Relaxed surfaces of TaW3 (Immm)

Miller indices refer to the conventional cell with roughly a = 3.2 Å, b = 4.5 Å, c = 9.1 Å. A slab's termination, or an adsorbate's site, needn't be the most stable one. Unless it was free, the lattice is the bulk crystal's, which may come from another functional.

A (112) slab (4 Ta and 12 W atoms), relaxed in r2SCAN:
16
Lattice="5.3042 0 0 0.9599 5.4485 0 0 0 21.7119" pbc="T T F"
Ta 4.335 2.053 7.462
W 4.839 4.781 7.548
W 1.48 0.667 7.567
W 1.874 3.393 7.553
W 5.285 0.016 9.703
W 2.901 1.359 9.725
W 0.509 2.723 9.728
Ta 3.384 4.079 9.722
Ta 1.452 0.692 11.99
W 4.326 2.048 11.983
W 1.935 3.412 11.987
W 4.854 4.755 12.008
W 3.355 4.104 14.145
W 2.961 1.378 14.159
Ta 0.5 2.718 14.25
W 6.26 5.438 14.164

A (112) slab with H2O added as an adsorbate (2 H, 1 O, 8 Ta and 24 W atoms), relaxed in r2SCAN with the first 16 atoms held:
35
Lattice="-4.3443 5.4485 0 -6.2642 -5.4485 0 0 0 21.7119" pbc="T T F"
Ta -7.234 -3.395 6.212
Ta -6.274 2.053 6.212
W -4.39 -2.055 6.303
W -6.729 -0.667 6.298
W -1.425 -0.667 6.298
W -9.128 0.667 6.317
W -3.824 0.667 6.317
W -3.43 3.393 6.303
W -5.755 -2.725 8.478
Ta -8.185 -1.369 8.472
Ta -2.88 -1.369 8.472
W -5.323 0.016 8.453
W -0.019 0.016 8.453
W -7.708 1.359 8.475
W -2.404 1.359 8.475
W -4.795 2.723 8.478
W -7.244 -3.4 10.732
W -4.33 -2.034 10.737
Ta -9.157 0.693 10.738
Ta -3.857 0.704 10.743
W -6.285 2.052 10.737
W -3.371 3.415 10.739
W -6.715 -0.692 10.754
W -1.408 -0.704 10.763
W -8.21 -1.343 12.891
W -2.919 -1.338 12.891
W -10.606 0 12.912
W -5.315 -0.008 12.906
W -7.647 1.375 12.909
W -2.334 1.375 12.901
Ta -5.763 -2.725 13.008
Ta -4.806 2.728 13.12
O -4.755 2.655 15.39
H -3.828 2.533 15.647
H -5.238 1.861 15.663

A (112) slab with NH3 added as an adsorbate (3 H, 1 N, 8 Ta and 24 W atoms), relaxed in r2SCAN with the first 16 atoms held:
36
Lattice="-4.3443 5.4485 0 -6.2642 -5.4485 0 0 0 21.7119" pbc="T T F"
Ta -7.234 -3.395 6.212
Ta -6.274 2.053 6.212
W -4.39 -2.055 6.303
W -6.729 -0.667 6.298
W -1.425 -0.667 6.298
W -9.128 0.667 6.317
W -3.824 0.667 6.317
W -3.43 3.393 6.303
W -5.755 -2.725 8.478
Ta -8.185 -1.369 8.472
Ta -2.88 -1.369 8.472
W -5.323 0.016 8.453
W -0.019 0.016 8.453
W -7.708 1.359 8.475
W -2.404 1.359 8.475
W -4.795 2.723 8.478
W -7.245 -3.396 10.735
W -4.33 -2.033 10.74
Ta -9.161 0.705 10.746
Ta -3.852 0.694 10.736
W -6.284 2.049 10.733
W -3.372 3.415 10.737
W -6.712 -0.705 10.764
W -1.412 -0.692 10.756
W -8.222 -1.339 12.89
W -2.907 -1.342 12.888
W -5.299 0.003 12.911
W -7.636 1.373 12.906
W -2.344 1.379 12.904
W -4.352 5.439 12.911
Ta -4.803 2.725 13.011
Ta -5.761 -2.724 13.144
N -5.747 -2.758 15.446
H -5.337 -3.625 15.78
H -6.695 -2.691 15.803
H -5.2 -1.985 15.809

A (112) slab with NH3 added as an adsorbate (3 H, 1 N, 8 Ta and 24 W atoms), relaxed in r2SCAN with the first 16 atoms held:
36
Lattice="-4.3443 5.4485 0 -6.2642 -5.4485 0 0 0 21.7119" pbc="T T F"
Ta -7.234 -3.395 6.212
Ta -6.274 2.053 6.212
W -4.39 -2.055 6.303
W -6.729 -0.667 6.298
W -1.425 -0.667 6.298
W -9.128 0.667 6.317
W -3.824 0.667 6.317
W -3.43 3.393 6.303
W -5.755 -2.725 8.478
Ta -8.185 -1.369 8.472
Ta -2.88 -1.369 8.472
W -5.323 0.016 8.453
W -0.019 0.016 8.453
W -7.708 1.359 8.475
W -2.404 1.359 8.475
W -4.795 2.723 8.478
W -7.245 -3.401 10.728
W -4.332 -2.039 10.732
Ta -9.157 0.691 10.734
Ta -3.848 0.676 10.745
W -6.286 2.064 10.74
W -3.37 3.411 10.732
W -6.713 -0.693 10.752
W -1.409 -0.695 10.76
W -8.208 -1.339 12.905
W -5.325 -0.005 12.909
W -7.652 1.368 12.905
W -2.333 1.387 12.904
W -4.34 5.442 12.907
Ta -5.763 -2.729 12.978
W -2.906 -1.345 13.034
Ta -4.783 2.713 12.982
N -2.849 -1.269 15.33
H -2.943 -2.202 15.717
H -1.979 -0.862 15.654
H -3.618 -0.701 15.671

A (001) slab (2 Ta and 6 W atoms), relaxed in r2SCAN with the first 4 atoms held:
8
Lattice="3.1957 0 0 0 4.5162 0 0 0 21.7205" pbc="T T F"
W 1.598 0 6.272
W 0 2.258 6.338
Ta 0 0 8.495
W 1.598 2.258 8.495
W 0 2.258 10.738
W 1.598 0 10.79
W 0 0 12.903
Ta 1.598 2.258 13.018

A (001) slab with H2O added as an adsorbate (2 H, 1 O, 8 Ta and 24 W atoms), relaxed in r2SCAN with the first 16 atoms held:
35
Lattice="6.3913 4.5162 0 -6.3913 4.5162 0 0 0 21.7205" pbc="T T F"
W -3.196 2.258 6.338
W 0 2.258 6.338
W 3.196 2.258 6.338
W -4.793 4.516 6.272
W -1.598 4.516 6.272
W 1.598 4.516 6.272
W 4.793 4.516 6.272
W 0 6.774 6.338
Ta 0 0 8.495
W -1.598 2.258 8.495
W 1.598 2.258 8.495
Ta -3.196 4.516 8.495
Ta 0 4.516 8.495
Ta 3.196 4.516 8.495
W -1.598 6.774 8.495
W 1.598 6.774 8.495
W 0.001 2.259 10.739
W 3.195 2.258 10.739
W 0.005 6.774 10.738
W 3.191 6.774 10.738
W -4.794 4.532 10.796
W -1.597 4.516 10.786
W 1.598 4.501 10.798
W 4.792 4.515 10.787
W -3.188 4.52 12.895
W -0.007 4.511 12.901
W 3.202 4.511 12.901
W 6.383 4.52 12.896
Ta -1.608 2.256 13.008
Ta -1.588 6.772 13.008
Ta 1.598 6.777 13.022
Ta 1.598 2.263 13.154
O 1.595 2.166 15.429
H 0.811 1.653 15.677
H -4.023 6.152 15.675

A (001) slab with H2O added as an adsorbate (2 H, 1 O, 8 Ta and 24 W atoms), relaxed in r2SCAN with the first 16 atoms held:
35
Lattice="6.3913 4.5162 0 -6.3913 4.5162 0 0 0 21.7205" pbc="T T F"
Ta -1.598 2.258 6.21
Ta 1.598 2.258 6.21
Ta -1.598 6.774 6.21
Ta 1.598 6.774 6.21
W 0 0 6.32
W -3.196 4.516 6.32
W 0 4.516 6.32
W 3.196 4.516 6.32
W -4.793 4.516 8.431
W -1.598 4.516 8.431
W 1.598 4.516 8.431
W 4.793 4.516 8.431
W -3.196 2.258 8.495
W 0 2.258 8.495
W 3.196 2.258 8.495
W 0 6.774 8.495
W -1.598 2.246 10.733
W 1.599 2.258 10.725
Ta -6.388 4.516 10.741
Ta -3.191 4.517 10.736
Ta -0.004 4.517 10.736
Ta 3.193 4.516 10.741
W -1.598 6.785 10.734
W 1.597 6.774 10.725
W 0.009 2.264 12.879
W 3.186 2.255 12.884
W 0.008 6.771 12.884
W 3.185 6.78 12.88
W -4.786 4.519 12.953
W -1.598 4.512 12.961
W 1.589 4.519 12.953
W 4.794 4.507 13.054
O 4.785 4.539 15.351
H 3.989 5.036 15.591
H 5.545 5.079 15.611

A (001) slab with NH3 added as an adsorbate (3 H, 1 N, 8 Ta and 24 W atoms), relaxed in r2SCAN with the first 16 atoms held:
36
Lattice="6.3913 4.5162 0 -6.3913 4.5162 0 0 0 21.7205" pbc="T T F"
W -3.196 2.258 6.338
W 0 2.258 6.338
W 3.196 2.258 6.338
W -4.793 4.516 6.272
W -1.598 4.516 6.272
W 1.598 4.516 6.272
W 4.793 4.516 6.272
W 0 6.774 6.338
Ta 0 0 8.495
W -1.598 2.258 8.495
W 1.598 2.258 8.495
Ta -3.196 4.516 8.495
Ta 0 4.516 8.495
Ta 3.196 4.516 8.495
W -1.598 6.774 8.495
W 1.598 6.774 8.495
W -3.196 2.258 10.738
W 0.005 2.258 10.739
W 3.19 2.258 10.739
W 0 6.774 10.738
W -4.793 4.499 10.799
W -1.598 4.516 10.785
W 1.598 4.533 10.799
W 4.793 4.516 10.785
W -3.187 4.512 12.899
W -0.009 4.521 12.899
W 3.204 4.521 12.899
W 6.383 4.512 12.899
Ta -1.59 2.258 13.005
Ta 1.598 2.259 13.023
Ta -1.605 6.774 13.005
Ta 1.598 6.773 13.183
N 1.598 6.78 15.49
H 1.598 5.822 15.827
H 0.773 7.248 15.85
H 2.423 7.248 15.85

A (001) slab with NH3 added as an adsorbate (3 H, 1 N, 8 Ta and 24 W atoms), relaxed in r2SCAN with the first 16 atoms held:
36
Lattice="6.3913 4.5162 0 -6.3913 4.5162 0 0 0 21.7205" pbc="T T F"
Ta -1.598 2.258 6.21
Ta 1.598 2.258 6.21
Ta -1.598 6.774 6.21
Ta 1.598 6.774 6.21
W 0 0 6.32
W -3.196 4.516 6.32
W 0 4.516 6.32
W 3.196 4.516 6.32
W -4.793 4.516 8.431
W -1.598 4.516 8.431
W 1.598 4.516 8.431
W 4.793 4.516 8.431
W -3.196 2.258 8.495
W 0 2.258 8.495
W 3.196 2.258 8.495
W 0 6.774 8.495
W 1.598 2.243 10.737
W -1.598 2.258 10.724
Ta -3.189 4.516 10.738
Ta 0.006 4.516 10.737
Ta 3.19 4.516 10.738
Ta 6.385 4.516 10.739
W -1.598 6.775 10.724
W 1.598 6.789 10.737
W -3.187 2.255 12.884
W -0.013 2.263 12.883
W -3.185 6.778 12.884
W -0.01 6.77 12.883
W -1.594 4.516 12.951
W 1.597 4.515 12.966
W 4.789 4.516 12.952
W -4.794 4.516 13.089
N -4.79 4.543 15.373
H -5.578 4.014 15.734
H -3.93 4.148 15.74
H -4.87 5.502 15.697

A (001) slab with NH3 added as an adsorbate (3 H, 1 N, 8 Ta and 24 W atoms), relaxed in r2SCAN with the first 16 atoms held:
36
Lattice="6.3913 4.5162 0 -6.3913 4.5162 0 0 0 21.7205" pbc="T T F"
W -3.196 2.258 6.338
W 0 2.258 6.338
W 3.196 2.258 6.338
W -4.793 4.516 6.272
W -1.598 4.516 6.272
W 1.598 4.516 6.272
W 4.793 4.516 6.272
W 0 6.774 6.338
Ta 0 0 8.495
W -1.598 2.258 8.495
W 1.598 2.258 8.495
Ta -3.196 4.516 8.495
Ta 0 4.516 8.495
Ta 3.196 4.516 8.495
W -1.598 6.774 8.495
W 1.598 6.774 8.495
W -3.196 2.274 10.747
W 0 2.258 10.732
W -3.196 6.758 10.747
W -0.001 6.774 10.732
W -4.796 4.516 10.794
W -1.596 4.516 10.793
W 1.601 4.516 10.787
W 4.79 4.516 10.787
W 0.003 4.515 12.908
W 3.195 4.514 12.918
W 6.386 4.515 12.908
Ta -1.591 2.248 12.993
Ta 1.587 2.267 12.992
Ta -1.589 6.783 12.993
Ta 1.589 6.764 12.992
W -3.197 4.515 13.051
N -3.2 4.543 15.358
H -4.026 4.084 15.727
H -2.375 4.083 15.728
H -3.2 5.502 15.692
